Relaxed structures: amorphous C53H40Si7 at 1.927 g/cm³

A learned potential made each cell by melting and quenching, and DFT then relaxed it at 0 K.

A cell of the glass, at a fixed density (C74H56Si10), relaxed in r2SCAN+rVV10:
140
Lattice="10.1851 0 0 0 10.1851 0 0 0 10.1851" pbc="T T T"
H 0.329 0.782 0.064
H 2.557 2.845 0.145
C 0.935 8.065 0.083
H 5.07 3.278 0.162
H 3.208 6.809 0.269
C 9.51 1.051 0.386
C 3.862 0.701 0.544
C 8.68 6.665 0.498
Si 7.794 5.025 0.602
H 8.257 9.311 0.627
C 4.467 8.464 0.668
C 0.132 3.879 0.91
C 4.647 9.785 0.912
H 4.126 1.636 1.016
H 5.236 7.8 1.053
C 8.998 3.702 1.158
H 1.905 10.166 1.205
H 0.824 3.198 1.393
C 0.703 8.566 1.518
H 5.513 10.036 1.518
H 6.259 6.486 1.572
H 4.383 5.737 1.811
C 1.094 9.831 1.836
C 9.331 1.242 1.891
H 1.667 5.138 1.922
C 8.923 7.015 1.909
C 8.596 2.596 2.012
H 6.586 3.245 2.143
H 8.613 0.495 2.215
C 6.823 5.738 2.158
C 10.066 7.708 2.372
C 0.5 0.862 2.464
H 3.09 0.988 2.504
C 4.579 4.914 2.51
H 2.749 7.103 2.475
C 7.348 2.605 2.58
H 7.118 9.867 2.651
C 3.438 4.196 2.838
C 8.012 6.388 2.752
C 2.171 5.06 2.888
C 1.247 1.817 3.027
C 5.88 5.066 3.087
H 3.771 8.787 3.053
C 2.68 1.592 3.32
H 4.585 2.507 3.268
H 0.772 2.745 3.324
C 2.553 6.486 3.359
H 6.982 8.287 3.404
C 3.569 2.843 3.49
C 7.399 9.274 3.518
H 1.43 4.601 3.553
H 8.481 9.206 3.598
H 5.084 9.774 3.561
C 0.261 7.389 3.67
C 7.017 1.963 3.8
H 6.04 1.51 3.943
H 3.5 6.389 3.871
H 5.283 7.176 3.883
C 4.312 9.108 3.947
C 8.273 6.276 4.103
C 1.642 7.303 4.28
H 8.958 3.792 4.441
H 2.096 8.29 4.363
H 7.002 9.741 4.41
C 6.172 4.938 4.503
C 9.541 6.739 4.495
C 2.698 0.77 4.565
C 4.951 7.904 4.618
H 9.534 0.667 4.814
C 3.382 9.853 4.836
C 7.852 2.016 4.878
C 7.437 5.558 4.999
C 8.93 2.921 5.089
Si 3.707 3.45 5.221
H 5.819 8.167 5.21
H 2.018 1.133 5.319
H 4.247 7.403 5.292
H 0.182 8.687 5.25
C 5.289 4.331 5.407
C 10.139 6.355 5.699
C 1.431 6.651 5.707
C 10 0.485 5.768
H 7.585 1.423 5.75
H 3.208 9.423 5.818
H 7.548 8.129 5.913
C 0.348 9.435 5.994
C 9.804 2.818 6.147
Si 2.247 4.989 6.133
C 8.008 5.317 6.248
H 4.475 1.443 6.261
H 5.02 9.381 6.423
H 8.182 9.695 6.439
C 9.38 5.589 6.548
C 0.007 1.54 6.647
H 6.096 0.536 6.729
C 3.788 2.187 6.665
C 7.829 8.73 6.777
C 5.41 4.431 6.89
H 2.885 1.669 6.956
Si 0.315 4.246 7.056
H 6.15 6.98 7.068
C 1.111 9.21 7.102
C 5.62 9.853 7.189
H 8.657 8.221 7.275
Si 2.055 7.706 7.386
Si 7.084 4.471 7.56
H 7.7 3.133 7.727
Si 3.902 5.329 7.657
C 0.819 1.352 7.818
C 6.672 8.916 7.752
H 4.941 0.018 7.975
C 1.356 0.054 8.031
H 7.306 1.38 8.018
Si 4.66 3.095 7.959
C 6.113 7.512 8.028
H 0.006 6.745 8.304
Si 4.229 7.441 8.329
H 3.57 4.158 8.701
C 7.683 0.757 8.815
C 1.2 2.372 8.752
C 0.412 3.648 8.788
H 9.554 3.319 8.932
C 6.917 6.733 9.027
C 7.27 9.579 8.951
C 7.057 5.331 9.13
C 2.21 9.895 9.105
C 5.537 2.709 9.536
H 6.592 2.957 9.496
C 2.193 8.424 9.494
C 2.236 2.091 9.614
C 8.614 1.163 9.653
H 0.133 8.621 9.725
C 2.826 0.791 9.79
H 5.46 1.645 9.756
Si 0.109 6.446 9.76
C 0.721 4.642 9.949
C 7.697 7.461 9.939
C 3.463 7.787 10.019
C 7.704 8.843 10.009
H 1.813 4.706 10.067

A cell of the glass, at a fixed density (C74H56Si10), relaxed in r2SCAN+rVV10:
140
Lattice="10.1851 0 0 0 10.1851 0 0 0 10.1851" pbc="T T T"
H 2.871 1.707 0.106
C 2.444 0.703 0.174
C 8.741 5.028 0.305
H 8.513 3.986 0.519
H 0.748 7.263 0.5
Si 5.04 8.913 0.644
C 5.189 2.23 0.727
C 4.642 3.547 0.698
H 7.865 5.578 0.69
H 9.19 7.452 0.653
C 3.749 6.162 0.811
H 0.813 2.833 0.896
H 0.653 4.981 0.885
C 3.242 7.506 0.865
C 10.095 2.234 1.037
C 10.069 6.986 1.099
C 9.903 5.482 1.162
H 0.931 9.128 1.188
Si 7.541 9.65 1.427
Si 6.744 7.46 1.491
C 2.487 0.299 1.641
C 5.606 0.035 1.869
C 5.165 1.447 1.91
C 3.982 3.966 1.858
C 3.509 5.323 1.898
H 3.49 0.143 1.993
C 2.508 7.972 1.995
C 1.679 9.246 1.979
H 10.183 7.408 2.093
H 2.1 1.154 2.199
H 9.692 5.169 2.189
C 9.68 2.087 2.319
H 6.436 3.575 2.56
H 6.606 5.3 2.734
H 0.89 3.586 2.848
Si 8.326 1.001 3.005
C 3.843 3.159 3.028
C 2.728 5.736 2.991
H 7.101 1.836 3.072
C 4.534 1.91 3.082
C 2.343 7.101 3.094
C 6.793 4.346 3.235
C 6.326 8.248 3.182
C 5.665 9.487 3.158
C 0.153 2.918 3.273
H 7.873 4.213 3.329
H 10.131 9.006 3.272
C 0.925 9.499 3.288
H 0.73 0.383 3.41
H 8.132 6.424 3.369
C 2.3 4.798 3.95
C 3.036 3.587 4.09
C 4.493 1.115 4.267
C 1.732 7.531 4.28
C 5.191 10.047 4.335
C 7.974 6.826 4.37
C 6.781 7.718 4.418
C 1.705 8.99 4.485
H 2.72 9.4 4.464
C 9.959 3.123 4.573
C 6.099 4.286 4.586
H 5.13 4.785 4.552
H 8.859 7.421 4.597
C 8.855 0.89 4.749
C 1.192 5.202 4.777
H 5.935 3.249 4.89
H 7.969 6.01 5.084
C 1.073 6.6 5.09
C 9.002 2.241 5.236
H 4.533 6.855 5.159
H 9.3 9.042 5.204
C 0.189 4.335 5.263
C 3.754 1.521 5.379
C 3.004 2.828 5.361
H 6.67 4.763 5.38
H 1.251 9.3 5.424
C 5.38 9.319 5.543
H 1.959 2.652 5.625
C 6.243 8.191 5.612
H 3.138 5.938 5.679
C 8.975 9.961 5.69
H 6.729 1.294 5.9
C 3.856 6.684 5.988
C 0.373 6.972 6.25
H 3.309 7.61 6.167
H 8.017 9.663 6.181
C 8.247 2.678 6.312
C 9.63 4.744 6.378
H 9.675 0.01 6.503
C 3.828 0.718 6.52
H 0.467 7.975 6.648
C 4.681 9.806 6.682
C 7.115 1.823 6.782
C 8.596 3.938 6.934
C 9.866 6.025 6.974
H 7.671 7.343 6.976
C 6.611 7.621 6.998
Si 3.599 3.567 7.139
C 4.521 6.171 7.206
H 3.352 1.027 7.422
H 1.941 1.769 7.404
H 1.539 5.24 7.639
C 5.784 6.42 7.59
H 1.824 9.922 7.558
Si 5.738 2.798 7.67
H 9.524 2.242 7.905
C 2.163 2.702 7.918
H 2.764 8.502 7.887
C 3.669 5.224 8.018
H 2.186 6.813 8.005
C 6.425 8.772 8.008
C 5.06 9.348 7.968
Si 7.344 0.336 8.095
C 8.118 4.326 8.172
C 2.26 5.759 8.249
H 0.466 1.053 8.402
C 9.569 6.194 8.357
C 2.195 9.29 8.383
C 0.028 2.009 8.711
C 1.13 3.003 8.7
C 6.743 4.12 8.658
C 6.171 5.613 8.829
H 10.024 7.032 8.868
H 1.309 8.887 8.88
C 8.879 5.215 9.01
H 6.685 8.396 9.01
C 4.476 9.873 9.199
H 1.029 3.91 9.282
H 1.943 5.654 9.288
C 3.066 10.028 9.324
Si 5.594 1.283 9.385
H 6.877 6.155 9.45
H 6.783 3.753 9.693
Si 4.58 5.115 9.697
H 10.002 9.371 9.741
Si 8.81 0.069 9.797
H 8.469 2.388 9.911
C 9.412 1.826 9.988
H 1.39 0.79 10.117
H 2.973 7.946 10.092

A cell of the glass, at a fixed density (C74H56Si9), relaxed in r2SCAN+rVV10:
139
Lattice="10.1067 0 0 0 10.1067 0 0 0 10.1067" pbc="T T T"
Si 2.314 2.971 0.088
C 7.455 4.84 0.099
H 1.355 8.873 0.104
H 7.281 1.524 0.336
C 8.135 3.482 0.294
H 8.092 5.633 0.507
C 3.037 7.759 0.547
H 9.008 7.527 0.701
H 6.598 4.828 0.774
C 5.062 2.591 0.969
C 8.599 8.511 0.969
H 3.747 0.196 1.052
H 2.014 0.33 1.183
C 5.901 7.774 1.195
C 3.589 2.865 1.278
H 8.663 1.113 1.37
H 5.306 1.578 1.371
H 5.309 8.682 1.406
H 0.041 2.048 1.472
Si 1.972 6.568 1.553
H 0.007 9.946 1.608
H 5.64 3.226 1.67
C 7.318 8.171 1.732
C 2.92 0.149 1.764
C 8.353 3.202 1.778
Si 3.928 5.435 1.808
C 9.153 1.923 1.915
H 0.439 8.292 1.882
C 9.719 8.995 1.959
H 6.59 0.038 2.157
H 8.892 4.057 2.206
C 5.372 6.741 2.228
H 2.862 9.249 2.159
H 7.406 3.133 2.338
H 6.129 5.93 2.271
H 7.637 7.316 2.346
C 3.373 2.41 2.625
C 6.969 9.255 2.72
C 3.075 1.089 2.857
H 9.325 1.589 2.924
H 1.464 6.973 2.888
C 9.383 9.191 3.431
C 4.039 4.626 3.493
C 5.339 7.42 3.529
H 0.613 2.67 3.603
C 5.887 8.718 3.644
C 8.07 9.673 3.639
H 5.706 1.335 3.748
C 3.642 3.282 3.68
H 1.215 8.579 3.76
H 7.955 1.624 3.936
H 9.262 3.601 4.021
C 3.069 0.548 4.133
H 8.1 5.604 4.05
H 9.53 6.636 4.229
C 0.333 8.931 4.289
H 2.939 9.59 4.264
C 0.145 3.303 4.352
H 0.759 4.207 4.412
C 7.671 0.716 4.488
C 6.111 0.805 4.619
C 4.271 5.434 4.634
C 4.765 6.813 4.641
C 5.541 9.543 4.694
C 8.754 6.096 4.78
C 3.471 2.747 4.959
H 7.534 7.835 5.132
C 3.321 1.36 5.191
H 6.306 4.58 5.236
H 9.252 5.317 5.352
H 5.843 1.374 5.503
H 0.814 1.772 5.634
C 0.105 2.608 5.715
H 6.562 2.925 5.749
C 7.979 7.015 5.694
H 1.959 7.188 5.71
C 4.682 7.597 5.821
C 0.529 8.923 5.76
C 4.839 8.999 5.761
C 8.207 0.876 5.869
C 3.934 4.902 5.915
C 3.42 3.62 6.027
C 6.686 3.959 6.047
H 1.128 9.835 5.983
H 7.751 4.145 6.137
H 7.165 6.494 6.203
C 8.975 1.945 6.317
H 9.717 9.099 6.314
C 1.304 7.765 6.364
C 3.376 0.748 6.517
H 0.69 4.594 6.454
H 8.625 7.445 6.456
H 7.225 9.207 6.554
C 7.61 0.07 6.835
C 0.58 3.578 6.841
C 4.135 9.714 6.789
C 4.601 7.008 7.107
C 4.388 5.563 7.165
Si 2.278 2.977 7.289
C 2.34 1.153 7.357
C 8.702 2.425 7.607
Si 5.797 4.366 7.636
C 1.177 7.401 7.684
H 4.853 2.115 7.83
H 9.055 4.488 7.827
C 9.618 3.559 7.925
H 9.268 6.208 7.965
C 3.956 9.086 8.032
C 7.422 0.501 8.121
H 7.829 5.359 8.14
C 4.57 7.812 8.252
C 1.946 0.326 8.411
H 0.012 1.166 8.408
C 7.755 1.828 8.446
C 1.723 6.243 8.418
C 0.015 8.023 8.46
C 4.814 2.958 8.552
Si 3.251 5.299 8.622
C 3.271 3.415 8.736
H 6.786 8.67 8.691
C 6.984 5.231 8.797
C 9.325 6.85 8.843
C 2.825 9.443 8.83
H 6.593 6.255 8.855
C 0.539 0.394 8.96
C 9.778 9.24 8.956
H 8.337 7.057 9.21
C 7.199 9.579 9.181
C 7.206 2.367 9.737
C 5.671 2.647 9.731
Si 10.02 3.7 9.742
Si 0.564 5.907 9.84
C 8.527 9.285 9.808
H 5.163 4.784 9.91
C 2.373 8.664 9.934
H 6.44 9.859 9.921
H 0.534 0.735 10.003
Si 4.698 7.244 9.992
C 4.364 5.479 10.102

A cell of the glass, at a fixed density (C74H56Si10), relaxed in r2SCAN+rVV10:
140
Lattice="10.1851 0 0 0 10.1851 0 0 0 10.1851" pbc="T T T"
C 3.769 7.09 0.037
C 8.994 4.904 0.078
H 0.63 6.046 0.166
H 8.44 5.751 0.487
H 6.934 7.048 0.459
Si 1.544 0.074 0.624
C 5.516 1.397 0.843
H 3.367 2.936 0.926
C 9.977 2.751 1.022
H 7.058 2.871 1.143
C 3.838 3.892 1.142
H 2.007 4.943 1.057
C 9.32 3.937 1.173
C 3.077 5.015 1.216
H 9.627 7.513 1.185
C 5.223 3.942 1.394
C 6.026 2.685 1.503
C 3.679 6.357 1.455
Si 0.505 8.405 1.69
C 5.145 9.199 1.67
H 6.954 0.164 1.768
C 5.857 0.31 1.819
C 5.768 5.134 1.928
Si 3.328 9.57 1.974
C 1.451 1.195 2.068
C 5.053 6.292 2.12
H 8.909 0.599 2.228
H 9.126 4.261 2.188
H 6.807 5.097 2.247
C 0.282 2.078 2.311
H 7.799 8.548 2.288
H 8.75 6.409 2.395
Si 2.461 7.472 2.398
C 2.458 0.819 2.889
H 0.612 5.505 2.934
Si 5.606 7.866 2.933
C 9.328 1.278 2.986
C 6.066 2.286 2.988
H 0.538 2.876 3.008
C 5.638 0.981 3.139
H 2.704 3.29 3.058
H 8.537 1.991 3.233
C 7.453 8.38 3.324
C 8.853 6.32 3.477
H 7.295 9.387 3.731
H 3.831 5.172 3.787
H 8.035 5.658 3.776
C 10.172 5.656 3.818
H 6.924 3.965 3.994
Si 0.054 8.884 3.952
C 6.477 2.986 4.102
C 2.474 3.532 4.092
H 1.494 4 4.102
C 8.628 7.705 4.075
C 9.665 0.458 4.222
C 2.838 7.617 4.234
C 4.224 8.297 4.156
C 2.498 1.076 4.291
H 10.018 4.679 4.275
C 5.188 0.503 4.377
H 0.564 6.237 4.535
C 3.482 4.557 4.617
C 4.175 9.587 4.563
H 6.853 6.273 4.832
C 2.463 2.294 4.896
H 4.346 4.005 5.002
H 5.092 6.45 4.965
C 1.883 8.708 4.952
H 8.673 3.647 5.063
H 8.372 7.623 5.131
C 2.794 10.01 5.075
C 6.389 2.405 5.372
C 2.57 6.712 5.42
C 9.54 0.996 5.451
C 5.591 1.24 5.519
H 9.376 2.065 5.522
C 5.996 6.136 5.478
H 5.858 5.064 5.645
C 2.87 5.39 5.672
H 7.815 4.941 5.839
H 7.316 10.129 5.792
C 8.268 3.974 6.022
C 1.936 7.75 6.14
C 2.567 2.297 6.335
H 9.758 6.197 6.287
C 7.214 2.973 6.503
C 9.262 0.185 6.673
Si 3.186 0.615 6.701
C 7.833 10.112 6.741
C 5.028 0.718 6.769
H 0.094 3.577 6.758
C 6.117 6.837 6.761
H 8.179 7.407 6.751
H 7.766 2.118 6.897
H 4.034 6.791 6.869
C 9.395 4.173 7.036
C 2.614 4.783 7.003
C 2.624 3.316 7.212
C 9.772 5.603 7.197
C 7.283 7.285 7.336
H 1.705 5.204 7.439
H 5.341 3.513 7.484
C 4.877 7.047 7.482
C 1.813 7.84 7.603
C 6.416 3.541 7.68
H 3.397 5.142 7.703
H 4.792 8.108 7.738
C 10.081 9.95 7.7
C 5.625 0.135 7.843
H 6.704 4.579 7.86
C 7.079 10.148 7.888
H 9.07 3.776 7.992
H 2.388 7.002 7.987
C 0.404 7.635 8.165
H 2.725 3.056 8.269
C 10.155 6.212 8.329
C 9.723 8.648 8.324
C 1.012 0.306 8.438
Si 2.642 9.528 8.399
H 6.587 2.992 8.611
C 7.398 7.613 8.68
H 9.632 2.697 9.095
H 4.918 4.725 9.126
C 8.464 8.55 9.135
C 4.772 10.042 9.101
H 4.637 2.043 9.24
Si 4.967 6.184 9.154
C 7.781 9.939 9.183
H 8.55 0.524 9.35
H 0.759 4.565 9.417
C 0.815 1.153 9.548
H 8.328 4.474 9.507
C 0.115 5.435 9.609
C 6.439 7.234 9.69
C 4.901 1.175 9.847
H 2.753 7.228 9.846
C 10.175 2.2 9.891
H 7.097 9.985 10.024
H 8.743 8.28 10.158
Si 5.038 8.529 10.176

A cell of the glass, at a fixed density (C75H56Si10), relaxed in r2SCAN+rVV10:
141
Lattice="10.2183 0 0 0 10.2183 0 0 0 10.2183" pbc="T T T"
H 1.598 4.362 0.131
C 9.218 8.91 0.14
C 1.963 1.028 0.181
C 4.54 2.137 0.198
C 5.79 2.807 0.159
H 5.013 6.635 0.206
H 6.575 7.787 0.215
H 3.356 4.461 0.333
C 8.139 2.508 0.377
C 0.802 0.237 0.48
H 9.463 4.033 0.475
H 9.073 6.142 0.613
Si 2.085 6.775 0.554
C 2.404 4.873 0.678
C 6.929 2.226 0.884
C 8.091 6.491 0.979
H 3.473 8.737 1.049
C 7.202 5.238 1.153
C 4.693 6.918 1.184
C 2.857 0.85 1.299
C 4.154 1.334 1.271
H 7.85 4.409 1.393
C 3.565 7.745 1.513
C 9.209 8.574 1.505
C 0.93 9.973 1.833
C 6.581 1.275 1.934
H 5.372 9.277 1.968
C 8.328 7.466 2.09
C 2.196 4.733 2.193
C 2.18 0.153 2.338
H 9.878 3.84 2.272
C 6.284 5.385 2.324
C 5.235 6.297 2.294
C 5.117 1.111 2.373
H 7.361 7.855 2.422
C 10.127 9.168 2.367
Si 1.129 6.31 2.533
H 10.209 2.081 2.564
C 7.357 0.528 2.731
H 8.438 0.549 2.728
H 2.406 2.626 2.736
H 3.141 5.009 2.671
C 0.264 3.108 2.795
C 1.741 3.475 2.833
H 5.025 3.167 2.946
H 8.129 3.498 2.874
C 5.175 9.854 2.882
C 3.557 7.805 3.085
C 4.894 2.204 3.438
C 4.581 6.773 3.459
C 6.574 4.811 3.581
Si 9.421 6.995 3.615
C 3.984 9.207 3.632
C 6.505 9.893 3.632
C 7.574 3.829 3.731
C 2.263 7.221 3.655
C 2.76 10.1 3.665
C 9.916 8.818 3.783
H 6.9 8.899 3.827
H 3.891 2.223 3.852
H 3.07 0.81 4.127
H 9.065 9.376 4.167
H 5.614 2.139 4.255
H 2.037 9.651 4.336
H 0.543 9.001 4.417
Si 0.855 3.684 4.466
H 6.361 0.146 4.616
H 10.209 0.949 4.675
C 5.793 5.177 4.74
C 4.847 6.236 4.688
H 4.287 9.051 4.677
C 7.802 3.207 4.935
H 2.172 1.914 4.975
H 8.571 2.45 5.007
C 1.995 7.057 4.982
Si 0.441 5.784 5.312
H 7.703 8.151 5.412
C 1.372 2.281 5.62
C 0.372 1.141 5.68
H 8.054 9.878 5.653
H 4.716 0.862 5.836
C 5.99 4.457 5.949
H 0.843 0.218 6.022
H 4.046 2.904 6.027
C 7.009 3.508 6.029
C 4.308 6.809 5.964
C 2.925 7.447 5.968
H 10.08 8.284 5.961
H 3.06 0.414 6.12
C 8.017 8.905 6.14
H 5.033 7.599 6.243
H 9.731 1.332 6.328
Si 2.378 4.652 6.541
C 3.932 0.851 6.606
C 9.358 8.521 6.732
H 6.765 1.026 6.806
C 3.608 2.363 6.881
C 2.104 2.719 6.925
H 7.218 8.958 6.88
H 1.816 9.059 6.876
H 7.198 3.049 6.982
C 5.229 4.757 7.113
C 4.291 5.8 7.095
H 6.782 6.778 7.073
C 2.588 8.326 7.102
H 7.635 5.253 7.274
H 9.778 9.348 7.307
H 9.152 2.832 7.428
C 4.398 10.086 7.645
C 7.449 6.215 7.732
Si 0.407 5.466 7.768
C 3.828 8.866 7.758
C 6.752 0.982 7.895
H 0.948 1.187 7.884
Si 9.059 7.157 7.939
C 4.203 2.86 8.15
H 7.745 0.657 8.229
C 1.428 2.132 8.178
H 6.61 1.979 8.282
C 5.189 3.828 8.268
H 5.583 7.73 8.263
C 5.695 0.033 8.412
C 3.868 6.431 8.396
Si 10.1 3.219 8.497
Si 2.074 6.979 8.47
H 6.155 9.268 8.454
C 4.536 7.801 8.552
H 7.87 8.901 8.771
H 9.903 0.075 8.874
H 4.124 5.744 9.195
C 7.053 6.102 9.153
C 2.343 1.791 9.312
C 3.663 2.288 9.309
C 8.401 8.172 9.398
H 5.483 0.248 9.466
C 5.933 3.896 9.49
H 4.549 8.127 9.587
C 6.716 5.025 9.911
C 10.025 9.953 9.896
C 7.445 7.233 10.046
C 9.171 3.148 10.112

A cell of the glass, at a fixed density (C74H56Si10), relaxed in r2SCAN+rVV10:
140
Lattice="10.1851 0 0 0 10.1851 0 0 0 10.1851" pbc="T T T"
H 9.549 8.789 0.012
H 0.592 4.56 0.05
C 1.6 4.945 0.139
Si 5.91 2.068 0.253
C 3.874 8.246 0.453
H 2.236 4.205 0.607
H 5.444 5.99 0.569
H 0.627 7.727 0.615
H 1.606 5.848 0.745
Si 3.527 10.022 0.82
C 8.223 6.469 1.13
H 8.229 3.318 1.237
C 4.602 6.002 1.251
H 8.102 7.546 1.293
Si 8.46 1.844 1.37
H 7.263 6.034 1.43
C 3.912 7.259 1.399
Si 0.506 2.021 1.582
H 0.561 3.478 1.685
H 9.442 4.834 1.834
H 0.072 6.386 1.934
H 3.158 2.519 1.974
C 4.27 4.906 2.001
C 9.291 5.894 2.04
Si 5.488 3.474 2.237
H 8.973 9.099 2.231
Si 5.928 9.407 2.276
H 0.411 9.756 2.334
H 6.754 4.186 2.508
C 3.983 9.834 2.624
C 3.304 7.458 2.689
Si 6.878 1.253 2.838
C 3.147 5.007 2.895
C 9.827 9.252 2.908
H 1.914 0.522 3.023
C 1.58 1.553 3.03
C 2.77 2.523 3.004
H 9.009 5.982 3.084
H 3.917 0.542 3.233
H 0.004 8.256 3.162
C 2.768 6.335 3.314
C 3.251 8.73 3.284
C 2.45 3.923 3.397
H 7.321 7.037 3.505
H 8.623 3.495 3.701
Si 4.438 2.318 4.086
C 9.295 10 4.091
C 0.68 1.812 4.209
C 1.29 4.19 4.208
C 1.84 6.559 4.339
C 9.58 1.09 4.43
C 0.365 3.232 4.368
H 5.32 7.269 4.446
C 2.547 8.855 4.49
Si 6.425 9.436 4.547
C 7.419 6.938 4.602
C 9.131 3.444 4.686
C 0.963 5.496 4.715
H 5.44 5.224 4.833
C 1.729 7.812 4.911
C 8.305 9.263 4.931
Si 6.921 2.02 5.046
C 7.524 5.49 5.019
C 8.568 7.772 5.026
H 3.15 0.668 5.081
H 1.246 1.59 5.128
C 6.103 7.627 5.117
C 6.379 4.835 5.195
C 5.626 0.762 5.332
C 8.759 2.017 5.314
C 9.953 5.78 5.313
C 2.634 9.973 5.443
C 8.826 4.797 5.458
H 4.077 6.412 5.477
C 9.688 7.196 5.509
C 3.961 3.192 5.6
H 1.655 0.074 5.816
H 2.92 3.138 5.906
H 8.391 9.702 5.928
C 0.678 7.982 5.97
C 6.31 3.655 6.075
H 0.401 9.026 6.109
H 3.173 9.602 6.311
H 9.101 1.965 6.351
C 4.898 3.405 6.542
C 4.345 6.798 6.45
C 5.577 7.433 6.508
C 5.136 0.614 6.743
H 4.275 1.239 6.941
C 8.65 4.231 6.855
H 1.033 7.606 6.942
H 8.139 8.04 6.912
H 1.724 1.944 6.969
H 4.845 9.779 6.956
C 7.378 3.736 7.108
H 2.527 5.955 7.108
H 0.537 4.152 7.335
C 3.371 6.573 7.41
H 5.907 0.894 7.463
C 9.732 3.791 7.607
C 7.509 8.526 7.629
C 6.186 8.097 7.682
C 1.976 1.899 8.032
C 4.549 3.337 7.966
H 2.557 3.941 8.131
H 1.545 9.979 8.104
H 3.273 0.079 8.152
H 9.341 7.188 8.167
H 9.094 9.844 8.226
C 7.179 3.057 8.301
H 5.677 5.243 8.294
C 3.065 3.014 8.399
C 8.064 9.54 8.404
C 2.323 0.468 8.496
C 9.632 2.731 8.561
C 3.367 7.093 8.673
C 5.134 4.444 8.792
C 5.457 8.596 8.808
C 0.696 2.072 8.935
C 8.242 2.398 8.933
C 5.804 3.105 8.895
H 0.222 6.112 8.966
H 4.447 0.885 9.168
C 9.643 6.859 9.162
C 7.286 0.052 9.322
H 1.979 5.159 9.336
H 7.517 6.52 9.306
H 2.522 6.858 9.299
C 4.26 7.975 9.287
H 0.825 8.53 9.258
H 3.104 3.009 9.491
C 5.976 9.742 9.516
H 4.5 4.742 9.611
H 8.478 5.107 9.677
C 8.423 6.192 9.831
C 7.683 1.384 9.929
C 0.093 8.033 9.897
C 2.151 0.573 10.007
C 4.966 0.528 10.066
C 1.082 1.439 10.157
